Relaxed structures: CdIn4P4S

In CdIn4P4S, every In atom was replaced by Sc or Tl. Each began in the structure of CdIn4P4S, and the atoms and the lattice relaxed within its symmetry.

CdIn4P4S (R3m), relaxed in LDA (VASP):
{"group": "R3m", "cell": {"a": 4.118, "c": 50.459}, "sites": [["Cd", "3a", 0, 0, 0.9998], ["In", "3a", 0, 0, 0.1988], ["In", "3a", 0, 0, 0.3986], ["In", "3a", 0, 0, 0.5986], ["In", "3a", 0, 0, 0.7987], ["P", "3a", 0, 0, 0.0489], ["P", "3a", 0, 0, 0.2492], ["P", "3a", 0, 0, 0.449], ["P", "3a", 0, 0, 0.8491], ["S", "3a", 0, 0, 0.6478]]}

CdIn4P4S (R3m), relaxed in PBE0 (our DFT code):
{"group": "R3m", "cell": {"a": 4.166, "c": 51.135}, "sites": [["Cd", "3a", 0, 0, 0.0001], ["In", "3a", 0, 0, 0.2012], ["In", "3a", 0, 0, 0.4016], ["In", "3a", 0, 0, 0.6011], ["In", "3a", 0, 0, 0.8013], ["P", "3a", 0, 0, 0.1509], ["P", "3a", 0, 0, 0.5508], ["P", "3a", 0, 0, 0.7509], ["P", "3a", 0, 0, 0.9508], ["S", "3a", 0, 0, 0.3527]]}

CdIn4P4S (R3m), relaxed in WC (SIESTA):
{"group": "R3m", "cell": {"a": 4.177, "c": 51.192}, "sites": [["Cd", "3a", 0, 0, 0.0001], ["In", "3a", 0, 0, 0.2014], ["In", "3a", 0, 0, 0.4013], ["In", "3a", 0, 0, 0.6015], ["In", "3a", 0, 0, 0.8012], ["P", "3a", 0, 0, 0.151], ["P", "3a", 0, 0, 0.5511], ["P", "3a", 0, 0, 0.7508], ["P", "3a", 0, 0, 0.9511], ["S", "3a", 0, 0, 0.3521]]}

CdSc4P4S (R3m), relaxed in PBEsol (our DFT code):
{"group": "R3m", "cell": {"a": 4.146, "c": 50.676}, "sites": [["Cd", "3a", 0, 0, 0.9999], ["P", "3a", 0, 0, 0.049], ["P", "3a", 0, 0, 0.2493], ["P", "3a", 0, 0, 0.4489], ["P", "3a", 0, 0, 0.8491], ["S", "3a", 0, 0, 0.6472], ["Sc", "3a", 0, 0, 0.1989], ["Sc", "3a", 0, 0, 0.3984], ["Sc", "3a", 0, 0, 0.599], ["Sc", "3a", 0, 0, 0.7987]]}

CdSc4P4S (R3m), relaxed in PBE0 (our DFT code):
{"group": "R3m", "cell": {"a": 4.183, "c": 51.111}, "sites": [["Cd", "3a", 0, 0, 0.0001], ["P", "3a", 0, 0, 0.0492], ["P", "3a", 0, 0, 0.2492], ["P", "3a", 0, 0, 0.449], ["P", "3a", 0, 0, 0.8491], ["S", "3a", 0, 0, 0.647], ["Sc", "3a", 0, 0, 0.1988], ["Sc", "3a", 0, 0, 0.3985], ["Sc", "3a", 0, 0, 0.5989], ["Sc", "3a", 0, 0, 0.7987]]}

CdSc4P4S (R3m), relaxed in WC (SIESTA):
{"group": "R3m", "cell": {"a": 4.156, "c": 50.602}, "sites": [["Cd", "3a", 0, 0, 0.9998], ["P", "3a", 0, 0, 0.151], ["P", "3a", 0, 0, 0.551], ["P", "3a", 0, 0, 0.7509], ["P", "3a", 0, 0, 0.9504], ["S", "3a", 0, 0, 0.353], ["Sc", "3a", 0, 0, 0.2014], ["Sc", "3a", 0, 0, 0.4013], ["Sc", "3a", 0, 0, 0.6015], ["Sc", "3a", 0, 0, 0.8013]]}

CdTl4P4S (R3m), relaxed in PBEsol (our DFT code):
{"group": "R3m", "cell": {"a": 4.232, "c": 51.748}, "sites": [["Cd", "3a", 0, 0, 0.9994], ["P", "3a", 0, 0, 0.048], ["P", "3a", 0, 0, 0.2498], ["P", "3a", 0, 0, 0.4485], ["P", "3a", 0, 0, 0.8491], ["S", "3a", 0, 0, 0.6493], ["Tl", "3a", 0, 0, 0.199], ["Tl", "3a", 0, 0, 0.3978], ["Tl", "3a", 0, 0, 0.5991], ["Tl", "3a", 0, 0, 0.7984]]}

CdTl4P4S (R3m), relaxed in LDA (VASP):
{"group": "R3m", "cell": {"a": 4.197, "c": 51.311}, "sites": [["Cd", "3a", 0, 0, 0.0006], ["P", "3a", 0, 0, 0.1509], ["P", "3a", 0, 0, 0.5515], ["P", "3a", 0, 0, 0.7502], ["P", "3a", 0, 0, 0.952], ["S", "3a", 0, 0, 0.3507], ["Tl", "3a", 0, 0, 0.2016], ["Tl", "3a", 0, 0, 0.4009], ["Tl", "3a", 0, 0, 0.6022], ["Tl", "3a", 0, 0, 0.801]]}

CdTl4P4S (R3m), relaxed in PBE0 (our DFT code):
{"group": "R3m", "cell": {"a": 4.236, "c": 51.936}, "sites": [["Cd", "3a", 0, 0, 0.9996], ["P", "3a", 0, 0, 0.0485], ["P", "3a", 0, 0, 0.2496], ["P", "3a", 0, 0, 0.4488], ["P", "3a", 0, 0, 0.8492], ["S", "3a", 0, 0, 0.6487], ["Tl", "3a", 0, 0, 0.1988], ["Tl", "3a", 0, 0, 0.3981], ["Tl", "3a", 0, 0, 0.5988], ["Tl", "3a", 0, 0, 0.7983]]}

CdTl4P4S (R3m), relaxed in WC (SIESTA):
{"group": "R3m", "cell": {"a": 4.264, "c": 52.139}, "sites": [["Cd", "3a", 0, 0, 0.0005], ["P", "3a", 0, 0, 0.151], ["P", "3a", 0, 0, 0.5516], ["P", "3a", 0, 0, 0.7502], ["P", "3a", 0, 0, 0.9521], ["S", "3a", 0, 0, 0.3504], ["Tl", "3a", 0, 0, 0.2017], ["Tl", "3a", 0, 0, 0.4007], ["Tl", "3a", 0, 0, 0.6023], ["Tl", "3a", 0, 0, 0.801]]}

CdTl4P4S (R3m), held on the lattice of CdIn4P4S, relaxed in r2SCAN (our DFT code):
{"group": "R3m", "cell": {"a": 4.172, "c": 51.194}, "sites": [["Cd", "3a", 0, 0, 0.0005], ["P", "3a", 0, 0, 0.1509], ["P", "3a", 0, 0, 0.5514], ["P", "3a", 0, 0, 0.7503], ["P", "3a", 0, 0, 0.9519], ["S", "3a", 0, 0, 0.351], ["Tl", "3a", 0, 0, 0.2016], ["Tl", "3a", 0, 0, 0.4011], ["Tl", "3a", 0, 0, 0.602], ["Tl", "3a", 0, 0, 0.801]]}

CdTl4P4S (R3m), held on the lattice of CdIn4P4S, relaxed in PBEsol (our DFT code):
{"group": "R3m", "cell": {"a": 4.15, "c": 50.869}, "sites": [["Cd", "3a", 0, 0, 0.9993], ["P", "3a", 0, 0, 0.0479], ["P", "3a", 0, 0, 0.2497], ["P", "3a", 0, 0, 0.4485], ["P", "3a", 0, 0, 0.8491], ["S", "3a", 0, 0, 0.6493], ["Tl", "3a", 0, 0, 0.1991], ["Tl", "3a", 0, 0, 0.3979], ["Tl", "3a", 0, 0, 0.5991], ["Tl", "3a", 0, 0, 0.7985]]}

CdTl4P4S (R3m), held on the lattice of CdIn4P4S, relaxed in PBE0 (our DFT code):
{"group": "R3m", "cell": {"a": 4.166, "c": 51.135}, "sites": [["Cd", "3a", 0, 0, 0.0004], ["P", "3a", 0, 0, 0.1509], ["P", "3a", 0, 0, 0.5512], ["P", "3a", 0, 0, 0.7504], ["P", "3a", 0, 0, 0.9516], ["S", "3a", 0, 0, 0.3513], ["Tl", "3a", 0, 0, 0.2016], ["Tl", "3a", 0, 0, 0.4012], ["Tl", "3a", 0, 0, 0.6019], ["Tl", "3a", 0, 0, 0.8012]]}

CdTl4P4S (R3m), held on the lattice of CdIn4P4S, relaxed in WC (SIESTA):
{"group": "R3m", "cell": {"a": 4.177, "c": 51.191}, "sites": [["Cd", "3a", 0, 0, 0.0006], ["P", "3a", 0, 0, 0.151], ["P", "3a", 0, 0, 0.5516], ["P", "3a", 0, 0, 0.7502], ["P", "3a", 0, 0, 0.9521], ["S", "3a", 0, 0, 0.3505], ["Tl", "3a", 0, 0, 0.2016], ["Tl", "3a", 0, 0, 0.4007], ["Tl", "3a", 0, 0, 0.6022], ["Tl", "3a", 0, 0, 0.8009]]}
